Relaxed structures from a DFT study of S on Si's site at the antiphase boundary on (110) in SiC (F-43m)

They can include metastable forms and reference structures, such as a clean host or a free molecule. Learned potentials proposed many of the starting structures, and made any amorphous part.

A guest at one site (C176SSi175), relaxed in r2SCAN:
352
Lattice="6.1609 -8.7129 0 6.1609 8.7129 0 0 0 34.0665" pbc="T T T"
Si 4.619 -6.282 0.617
Si 7.703 -6.281 0.617
C 6.161 7.878 0.62
C 6.161 -5.209 0.659
Si 1.554 -1.973 0.697
Si 4.622 -1.967 0.673
Si 7.699 -1.967 0.673
Si 10.767 -1.973 0.697
C 3.076 -0.872 0.678
C 6.161 -0.875 0.676
C 9.246 -0.872 0.678
Si 4.62 2.393 0.669
Si 7.702 2.393 0.669
C 3.089 3.498 0.665
C 6.161 3.48 0.682
C 9.233 3.498 0.665
S 6.161 -8.268 1.882
C 1.539 1.334 2.149
C 10.782 1.334 2.149
Si 3.08 -4.143 2.227
Si 6.161 -4.14 2.218
Si 9.242 -4.144 2.227
C 4.62 -3.057 2.205
C 7.702 -3.057 2.205
Si 3.083 0.181 2.238
Si 6.161 0.206 2.226
Si 9.238 0.181 2.238
C 4.606 1.298 2.204
C 7.716 1.298 2.204
Si 6.161 4.569 2.233
C 4.623 5.658 2.22
C 7.699 5.658 2.22
Si 4.616 -1.979 3.748
Si 7.705 -1.979 3.748
Si 4.618 2.377 3.747
Si 7.704 2.377 3.747
Si 4.636 -6.34 3.767
Si 7.686 -6.34 3.767
C 6.161 -5.249 3.769
Si 1.517 -1.987 3.786
Si 10.805 -1.987 3.786
C 3.072 -0.897 3.782
C 6.161 -0.89 3.777
C 9.25 -0.897 3.782
C 3.068 3.451 3.764
C 6.161 3.463 3.778
C 9.254 3.451 3.764
C 6.161 7.693 3.969
Si 6.161 -8.555 5.349
Si 3.093 -4.177 5.345
Si 6.161 -4.155 5.337
Si 9.228 -4.177 5.345
C 4.623 -3.078 5.256
C 7.699 -3.078 5.256
Si 3.074 0.2 5.333
Si 6.161 0.204 5.334
Si 9.248 0.2 5.333
C 1.531 1.273 5.256
C 4.618 1.283 5.256
C 7.703 1.283 5.256
C 10.791 1.273 5.256
Si 6.161 4.55 5.346
C 4.596 5.597 5.28
C 7.726 5.597 5.28
Si 4.632 -6.367 6.79
Si 7.69 -6.367 6.79
Si 1.537 -2.001 6.786
Si 4.619 -1.995 6.783
Si 7.703 -1.995 6.783
Si 10.785 -2.001 6.786
Si 4.618 2.357 6.788
Si 7.704 2.357 6.788
C 6.161 -5.26 6.912
C 3.078 -0.903 6.911
C 6.161 -0.901 6.911
C 9.243 -0.903 6.911
C 3.068 3.434 6.923
C 6.161 3.446 6.92
C 9.254 3.434 6.923
C 6.161 7.817 6.954
C 6.161 -4.572 8.398
C 3.078 -0.217 8.4
C 6.161 -0.216 8.4
C 9.244 -0.217 8.4
C 3.078 4.137 8.401
C 6.161 4.141 8.403
C 9.244 4.137 8.401
C 6.161 8.485 8.435
Si 4.62 -3.479 8.529
Si 7.702 -3.479 8.529
Si 1.532 0.869 8.54
Si 4.619 0.876 8.531
Si 7.703 0.876 8.531
Si 10.79 0.869 8.54
Si 4.619 5.235 8.532
Si 7.703 5.235 8.532
Si 6.161 -5.671 9.98
Si 3.079 -1.316 9.98
Si 6.161 -1.315 9.979
Si 9.243 -1.316 9.98
Si 3.079 3.042 9.982
Si 6.161 3.043 9.981
Si 9.242 3.042 9.982
Si 6.161 7.393 9.997
C 4.621 -2.396 10.053
C 7.701 -2.396 10.053
C 1.54 1.961 10.057
C 4.62 1.961 10.054
C 7.702 1.961 10.054
C 10.781 1.961 10.057
C 4.619 6.313 10.061
C 7.703 6.313 10.061
C 6.161 -4.572 11.532
C 3.08 -0.216 11.532
C 6.161 -0.216 11.531
C 9.242 -0.216 11.532
C 3.08 4.14 11.534
C 6.161 4.139 11.534
C 9.242 4.14 11.534
C 6.161 8.496 11.542
Si 4.621 -3.486 11.567
Si 7.701 -3.486 11.567
Si 1.539 0.871 11.57
Si 4.62 0.871 11.567
Si 7.702 0.871 11.567
Si 10.782 0.871 11.57
Si 4.62 5.225 11.571
Si 7.702 5.225 11.571
Si 6.161 -5.663 13.084
C 4.621 -2.394 13.1
C 7.701 -2.394 13.1
Si 3.08 -1.307 13.084
Si 6.161 -1.306 13.083
Si 9.242 -1.307 13.084
C 1.54 1.962 13.102
C 4.62 1.962 13.1
C 7.701 1.962 13.1
C 10.782 1.962 13.102
Si 3.08 3.049 13.085
Si 6.161 3.049 13.084
Si 9.242 3.049 13.085
C 4.621 6.318 13.103
C 7.701 6.318 13.103
Si 6.161 7.406 13.089
C 6.161 -4.569 14.627
Si 4.621 -3.48 14.633
Si 7.701 -3.48 14.633
C 3.08 -0.213 14.627
C 6.161 -0.213 14.626
C 9.242 -0.213 14.627
Si 1.54 0.876 14.635
Si 4.621 0.876 14.633
Si 7.701 0.876 14.633
Si 10.782 0.876 14.635
C 3.08 4.143 14.628
C 6.161 4.143 14.628
C 9.242 4.143 14.628
Si 4.621 5.232 14.635
Si 7.701 5.232 14.635
C 6.161 8.5 14.631
Si 6.161 -5.657 16.17
C 4.621 -2.389 16.17
C 7.701 -2.389 16.17
Si 3.08 -1.301 16.17
Si 6.161 -1.301 16.169
Si 9.242 -1.301 16.17
C 1.54 1.967 16.171
C 4.621 1.967 16.17
C 7.701 1.967 16.17
C 10.782 1.967 16.171
Si 3.08 3.056 16.17
Si 6.161 3.055 16.17
Si 9.242 3.056 16.17
C 4.621 6.323 16.171
C 7.701 6.323 16.171
Si 6.161 7.412 16.172
C 6.161 -4.564 17.713
Si 4.621 -3.475 17.706
Si 7.701 -3.475 17.706
C 3.08 -0.208 17.713
C 6.161 -0.208 17.713
C 9.241 -0.208 17.713
Si 1.54 0.881 17.706
Si 4.621 0.881 17.706
Si 7.701 0.881 17.706
Si 10.782 0.881 17.706
C 3.08 4.149 17.714
C 6.161 4.148 17.714
C 9.241 4.149 17.714
Si 4.621 5.238 17.707
Si 7.701 5.238 17.707
C 6.161 8.505 17.715
C 4.621 -2.384 19.239
C 7.701 -2.384 19.239
C 1.54 1.972 19.24
C 4.621 1.972 19.24
C 7.701 1.972 19.24
C 10.782 1.972 19.24
C 4.621 6.328 19.24
C 7.701 6.328 19.24
Si 6.161 -5.653 19.255
Si 3.08 -1.297 19.256
Si 6.161 -1.297 19.255
Si 9.241 -1.297 19.256
Si 3.08 3.06 19.256
Si 6.161 3.059 19.256
Si 9.241 3.06 19.256
Si 6.161 7.416 19.256
C 6.161 -4.557 20.807
Si 4.621 -3.471 20.771
Si 7.701 -3.471 20.771
C 3.08 -0.201 20.808
C 6.161 -0.201 20.808
C 9.241 -0.201 20.808
Si 1.54 0.886 20.771
Si 4.621 0.885 20.772
Si 7.701 0.885 20.772
Si 10.782 0.886 20.771
C 3.08 4.155 20.808
C 6.161 4.155 20.808
C 9.241 4.155 20.808
Si 4.621 5.242 20.772
Si 7.701 5.242 20.772
C 6.161 8.512 20.808
C 4.621 -2.377 22.284
C 7.701 -2.377 22.284
C 1.54 1.98 22.283
C 4.621 1.979 22.284
C 7.701 1.979 22.284
C 10.782 1.98 22.283
C 4.621 6.336 22.284
C 7.701 6.336 22.284
Si 6.161 -5.652 22.357
Si 3.08 -1.295 22.358
Si 6.161 -1.295 22.358
Si 9.241 -1.295 22.358
Si 3.08 3.061 22.358
Si 6.161 3.061 22.359
Si 9.241 3.061 22.358
Si 6.161 7.418 22.357
Si 4.621 -3.456 23.807
Si 7.701 -3.456 23.807
Si 1.54 0.901 23.806
Si 4.621 0.9 23.808
Si 7.701 0.9 23.808
Si 10.782 0.901 23.806
Si 4.621 5.257 23.808
Si 7.701 5.257 23.808
C 6.161 -4.549 23.937
C 3.08 -0.193 23.938
C 6.161 -0.193 23.938
C 9.241 -0.193 23.938
C 3.081 4.164 23.938
C 6.161 4.163 23.939
C 9.241 4.164 23.938
C 6.161 8.52 23.936
C 6.161 -5.233 25.423
C 3.08 -0.878 25.424
C 6.161 -0.878 25.425
C 9.241 -0.878 25.424
C 3.081 3.479 25.424
C 6.161 3.478 25.426
C 9.241 3.479 25.424
C 6.161 7.835 25.422
Si 4.62 -6.327 25.55
Si 7.701 -6.327 25.55
Si 1.54 -1.971 25.553
Si 4.621 -1.971 25.553
Si 7.701 -1.971 25.553
Si 10.782 -1.971 25.553
Si 4.621 2.385 25.554
Si 7.701 2.385 25.554
Si 6.161 -8.487 26.997
Si 3.08 -4.131 27.002
Si 6.161 -4.131 27
Si 9.242 -4.131 27.002
Si 3.08 0.225 27.002
Si 6.161 0.224 27.004
Si 9.241 0.225 27.002
Si 6.161 4.581 27.004
C 4.62 -3.05 27.078
C 7.702 -3.05 27.078
C 1.54 1.307 27.075
C 4.621 1.306 27.08
C 7.701 1.306 27.08
C 10.781 1.307 27.075
C 4.621 5.663 27.079
C 7.701 5.663 27.079
C 6.161 7.845 28.547
Si 4.62 -6.311 28.584
Si 7.702 -6.311 28.584
C 6.161 -5.225 28.552
Si 1.539 -1.956 28.589
Si 4.62 -1.956 28.589
Si 7.701 -1.956 28.589
Si 10.783 -1.956 28.589
C 3.08 -0.87 28.556
C 6.161 -0.87 28.556
C 9.242 -0.87 28.556
Si 4.621 2.399 28.591
Si 7.701 2.399 28.591
C 3.082 3.488 28.555
C 6.161 3.486 28.559
C 9.24 3.488 28.555
Si 6.161 -8.483 30.089
Si 3.078 -4.129 30.104
Si 6.161 -4.129 30.101
Si 9.244 -4.129 30.104
C 4.62 -3.044 30.123
C 7.702 -3.044 30.123
Si 3.08 0.226 30.106
Si 6.161 0.224 30.108
Si 9.241 0.226 30.106
C 1.542 1.316 30.116
C 4.621 1.312 30.126
C 7.701 1.312 30.126
C 10.78 1.316 30.116
Si 6.161 4.58 30.11
C 4.623 5.67 30.126
C 7.699 5.67 30.126
Si 4.614 -6.303 31.642
Si 7.708 -6.303 31.642
C 6.161 -5.219 31.645
C 6.161 7.855 31.629
Si 4.619 -1.955 31.655
Si 7.703 -1.955 31.655
Si 1.537 -1.949 31.655
Si 10.785 -1.949 31.655
C 3.079 -0.866 31.651
C 6.161 -0.868 31.652
C 9.243 -0.866 31.651
Si 4.622 2.399 31.661
Si 7.7 2.399 31.661
C 3.087 3.498 31.65
C 6.161 3.491 31.658
C 9.234 3.498 31.65
Si 6.161 -8.454 33.143
Si 3.072 -4.122 33.193
Si 6.161 -4.121 33.185
Si 9.25 -4.122 33.193
C 4.616 -3.04 33.193
C 7.705 -3.04 33.193
Si 3.082 0.223 33.191
Si 6.161 0.218 33.199
Si 9.24 0.223 33.191
C 1.549 1.32 33.174
C 4.621 1.307 33.198
C 7.701 1.307 33.198
C 10.773 1.32 33.174
Si 6.161 4.578 33.207
C 4.635 5.686 33.203
C 7.687 5.686 33.203

A guest at one site (C176SSi175), relaxed in r2SCAN:
352
Lattice="6.1609 -8.7129 0 6.1609 8.7129 0 0 0 34.0665" pbc="T T T"
Si 4.612 -6.361 0.653
C 6.144 -5.207 0.707
Si 1.54 -1.974 0.662
Si 4.622 -1.975 0.665
Si 7.701 -1.969 0.67
Si 10.78 -1.975 0.665
C 3.082 -0.888 0.664
C 6.16 -0.885 0.674
C 9.242 -0.885 0.674
Si 4.629 2.352 0.653
Si 7.701 2.379 0.666
C 3.098 3.506 0.707
C 6.149 3.472 0.677
C 9.253 3.472 0.677
C 6.16 7.825 0.664
S 7.701 -6.031 1.089
Si 6.145 -8.518 2.194
Si 3.083 -4.144 2.222
C 4.616 -3.046 2.215
C 7.701 -3.035 2.216
Si 3.097 0.195 2.194
Si 6.163 0.207 2.218
Si 9.239 0.207 2.218
C 4.616 1.3 2.203
C 7.701 1.298 2.205
C 10.786 1.3 2.203
Si 6.159 4.569 2.222
C 4.626 5.667 2.215
C 7.701 5.653 2.201
Si 6.165 -4.116 2.266
Si 9.237 -4.116 2.266
C 1.54 1.308 2.25
Si 4.618 -6.32 3.745
Si 1.54 -1.964 3.731
Si 4.614 -1.954 3.742
Si 7.701 -1.951 3.747
Si 10.788 -1.954 3.742
Si 4.623 2.393 3.745
Si 7.701 2.39 3.738
Si 7.701 -6.285 3.777
C 6.15 -5.227 3.797
C 3.069 -0.862 3.769
C 6.157 -0.872 3.778
C 9.245 -0.872 3.778
C 3.091 3.486 3.797
C 6.162 3.477 3.774
C 9.241 3.477 3.774
C 6.172 7.851 3.769
C 7.701 5.661 5.248
Si 6.164 -8.486 5.331
Si 3.079 -4.136 5.326
Si 6.154 -4.128 5.342
Si 9.248 -4.128 5.342
C 7.701 -3.051 5.257
C 4.615 -3.046 5.255
Si 3.077 0.227 5.331
Si 6.16 0.222 5.331
Si 9.243 0.222 5.331
C 1.54 1.31 5.271
C 4.62 1.302 5.255
C 7.701 1.302 5.254
C 10.782 1.302 5.255
Si 6.162 4.577 5.326
C 4.627 5.667 5.255
Si 4.621 -6.328 6.78
Si 7.701 -6.323 6.792
Si 1.54 -1.973 6.777
Si 4.618 -1.97 6.782
Si 7.701 -1.971 6.784
Si 10.784 -1.97 6.782
Si 4.621 2.385 6.78
Si 7.701 2.383 6.778
C 6.159 -5.231 6.916
C 3.079 -0.879 6.908
C 6.16 -0.879 6.91
C 9.242 -0.879 6.91
C 3.082 3.482 6.916
C 6.161 3.478 6.907
C 9.241 3.478 6.907
C 6.162 7.834 6.908
C 6.16 -4.547 8.401
C 3.079 -0.191 8.395
C 6.161 -0.192 8.396
C 9.242 -0.192 8.396
C 3.081 4.166 8.401
C 6.161 4.163 8.394
C 9.241 4.163 8.394
C 6.162 8.522 8.395
Si 4.62 -3.455 8.528
Si 7.701 -3.454 8.53
Si 1.54 0.902 8.531
Si 4.621 0.901 8.526
Si 7.701 0.901 8.526
Si 10.782 0.901 8.526
Si 4.621 5.258 8.528
Si 7.701 5.257 8.524
Si 6.161 -5.65 9.979
Si 3.08 -1.293 9.976
Si 6.161 -1.293 9.977
Si 9.242 -1.293 9.977
C 7.701 1.981 10.05
Si 3.08 3.063 9.979
Si 6.161 3.062 9.975
Si 9.241 3.062 9.975
C 7.701 6.337 10.048
Si 6.161 7.42 9.976
C 4.62 -2.375 10.051
C 7.701 -2.374 10.052
C 1.54 1.981 10.054
C 4.62 1.981 10.05
C 10.782 1.981 10.05
C 4.621 6.338 10.051
C 6.161 -4.555 11.529
C 3.08 -0.199 11.527
C 6.161 -0.199 11.528
C 9.242 -0.199 11.528
C 3.081 4.158 11.529
C 6.161 4.157 11.527
C 9.241 4.157 11.527
C 6.161 8.514 11.527
Si 4.62 -3.468 11.564
Si 7.701 -3.468 11.565
Si 1.54 0.888 11.565
Si 4.621 0.888 11.564
Si 7.701 0.888 11.563
Si 10.782 0.888 11.564
Si 4.621 5.245 11.564
Si 7.701 5.244 11.562
Si 6.161 -5.65 13.081
C 4.621 -2.381 13.096
C 7.701 -2.381 13.097
Si 3.08 -1.294 13.08
Si 6.161 -1.294 13.08
Si 9.241 -1.294 13.08
C 1.54 1.975 13.097
C 4.621 1.975 13.096
C 7.701 1.975 13.096
C 10.782 1.975 13.096
Si 3.08 3.063 13.081
Si 6.161 3.063 13.079
Si 9.241 3.063 13.079
C 4.621 6.332 13.096
C 7.701 6.331 13.095
Si 6.161 7.419 13.08
C 6.161 -4.56 14.623
Si 4.621 -3.471 14.63
Si 7.701 -3.471 14.63
C 3.08 -0.204 14.622
C 6.161 -0.204 14.623
C 9.241 -0.204 14.623
Si 1.54 0.885 14.63
Si 4.621 0.885 14.63
Si 7.701 0.885 14.63
Si 10.782 0.885 14.63
C 3.08 4.153 14.623
C 6.161 4.152 14.622
C 9.241 4.152 14.622
Si 4.621 5.242 14.63
Si 7.701 5.242 14.629
C 6.161 8.509 14.622
Si 6.161 -5.652 16.166
C 4.621 -2.385 16.166
C 7.701 -2.384 16.166
Si 3.08 -1.296 16.166
Si 6.161 -1.296 16.166
Si 9.241 -1.296 16.166
C 1.54 1.972 16.166
C 4.621 1.972 16.166
C 7.701 1.972 16.166
C 10.782 1.972 16.166
Si 3.08 3.06 16.167
Si 6.161 3.06 16.166
Si 9.241 3.06 16.166
C 4.621 6.328 16.166
C 7.701 6.328 16.165
Si 6.161 7.417 16.166
C 6.161 -4.564 17.709
Si 4.621 -3.475 17.703
Si 7.701 -3.475 17.703
C 3.08 -0.208 17.709
C 6.161 -0.207 17.709
C 9.241 -0.207 17.709
Si 1.54 0.882 17.702
Si 4.621 0.882 17.703
Si 7.701 0.882 17.703
Si 10.782 0.882 17.703
C 3.08 4.149 17.709
C 6.161 4.149 17.709
C 9.241 4.149 17.709
Si 4.621 5.238 17.703
Si 7.701 5.238 17.702
C 6.161 8.505 17.709
C 4.621 -2.388 19.236
C 7.701 -2.388 19.236
C 1.54 1.968 19.235
C 4.621 1.968 19.236
C 7.701 1.968 19.236
C 10.782 1.968 19.236
C 4.621 6.325 19.236
C 7.701 6.324 19.236
Si 6.161 -5.657 19.253
Si 3.08 -1.301 19.252
Si 6.161 -1.301 19.253
Si 9.241 -1.301 19.253
Si 3.08 3.056 19.253
Si 6.161 3.056 19.253
Si 9.241 3.056 19.253
Si 6.161 7.412 19.253
C 6.161 -4.566 20.804
Si 4.621 -3.479 20.769
Si 7.701 -3.479 20.769
C 3.08 -0.21 20.804
C 6.161 -0.209 20.804
C 9.241 -0.209 20.804
Si 1.54 0.877 20.767
Si 4.621 0.877 20.769
Si 7.701 0.877 20.769
Si 10.782 0.877 20.769
C 3.08 4.147 20.804
C 6.161 4.147 20.804
C 9.241 4.147 20.804
Si 4.621 5.234 20.769
Si 7.701 5.234 20.769
C 6.161 8.503 20.804
C 4.621 -2.389 22.281
C 7.701 -2.389 22.281
C 1.54 1.967 22.279
C 4.621 1.967 22.281
C 7.701 1.967 22.282
C 10.782 1.967 22.281
C 4.621 6.324 22.281
C 7.701 6.324 22.281
Si 6.161 -5.664 22.355
Si 3.08 -1.308 22.355
Si 6.161 -1.308 22.356
Si 9.241 -1.307 22.356
Si 3.08 3.049 22.355
Si 6.161 3.049 22.356
Si 9.242 3.049 22.356
Si 6.161 7.405 22.355
Si 4.621 -3.473 23.805
Si 7.701 -3.472 23.805
Si 1.54 0.884 23.802
Si 4.62 0.884 23.805
Si 7.701 0.884 23.806
Si 10.782 0.884 23.805
Si 4.62 5.24 23.805
Si 7.701 5.24 23.805
C 6.161 -4.566 23.934
C 3.08 -0.21 23.934
C 6.161 -0.21 23.936
C 9.241 -0.21 23.936
C 3.08 4.147 23.934
C 6.161 4.147 23.935
C 9.242 4.147 23.935
C 6.161 8.503 23.934
C 6.161 -5.255 25.419
C 3.081 -0.901 25.419
C 6.161 -0.899 25.421
C 9.241 -0.899 25.421
C 3.08 3.458 25.419
C 6.161 3.457 25.421
C 9.242 3.457 25.421
C 6.16 7.812 25.419
Si 7.701 -6.349 25.546
Si 4.621 -6.349 25.552
Si 1.54 -1.993 25.551
Si 4.621 -1.993 25.551
Si 7.701 -1.992 25.552
Si 10.781 -1.993 25.551
Si 4.62 2.364 25.552
Si 7.701 2.364 25.552
Si 6.161 -8.515 26.999
Si 3.081 -4.157 27.001
Si 6.161 -4.158 27
Si 9.241 -4.158 27
Si 3.08 0.197 26.999
Si 6.161 0.2 27.002
Si 9.242 0.2 27.002
Si 6.16 4.556 27.001
C 4.622 -3.076 27.074
C 7.701 -3.075 27.075
C 1.54 1.278 27.063
C 4.62 1.28 27.075
C 7.701 1.281 27.076
C 10.782 1.28 27.075
C 4.62 5.637 27.074
C 7.701 5.636 27.074
C 6.163 -5.258 28.548
C 3.082 -0.901 28.549
C 3.078 3.455 28.548
C 6.16 7.812 28.549
Si 4.623 -6.343 28.589
Si 7.701 -6.349 28.579
Si 1.54 -1.986 28.587
Si 4.622 -1.987 28.589
Si 7.701 -1.984 28.589
Si 10.781 -1.987 28.589
C 6.161 -0.897 28.554
C 9.241 -0.897 28.554
Si 4.619 2.37 28.589
Si 7.701 2.373 28.589
C 6.16 3.457 28.553
C 9.242 3.457 28.553
Si 6.164 -8.524 30.104
Si 3.082 -4.162 30.103
Si 6.166 -4.169 30.099
Si 9.236 -4.169 30.099
C 4.628 -3.082 30.119
C 7.701 -3.075 30.121
Si 3.077 0.189 30.104
Si 6.16 0.196 30.106
Si 9.243 0.196 30.106
C 1.54 1.28 30.099
C 4.619 1.282 30.123
C 7.701 1.284 30.124
C 10.783 1.282 30.123
Si 6.159 4.551 30.103
C 4.613 5.631 30.119
C 7.701 5.636 30.119
C 6.168 -5.259 31.645
C 3.095 -0.916 31.641
C 3.074 3.454 31.645
C 6.147 7.797 31.641
Si 7.701 -6.376 31.667
Si 4.625 -6.341 31.656
Si 1.54 -1.984 31.65
Si 4.625 -1.992 31.651
Si 7.701 -1.983 31.651
Si 10.777 -1.992 31.651
C 6.163 -0.897 31.651
C 9.239 -0.897 31.651
Si 4.616 2.371 31.656
Si 7.701 2.375 31.656
C 6.159 3.462 31.651
C 9.243 3.462 31.651
C 1.54 1.222 33.109
Si 6.189 -8.508 33.175
Si 3.083 -4.159 33.191
Si 6.171 -4.161 33.162
Si 9.231 -4.161 33.162
C 4.631 -3.081 33.205
C 7.701 -3.072 33.2
Si 3.052 0.205 33.175
Si 6.158 0.198 33.191
Si 9.245 0.198 33.191
C 4.616 1.281 33.191
C 7.701 1.289 33.197
C 10.787 1.281 33.191
Si 6.159 4.554 33.191
C 4.611 5.632 33.205
C 7.701 5.642 33.196
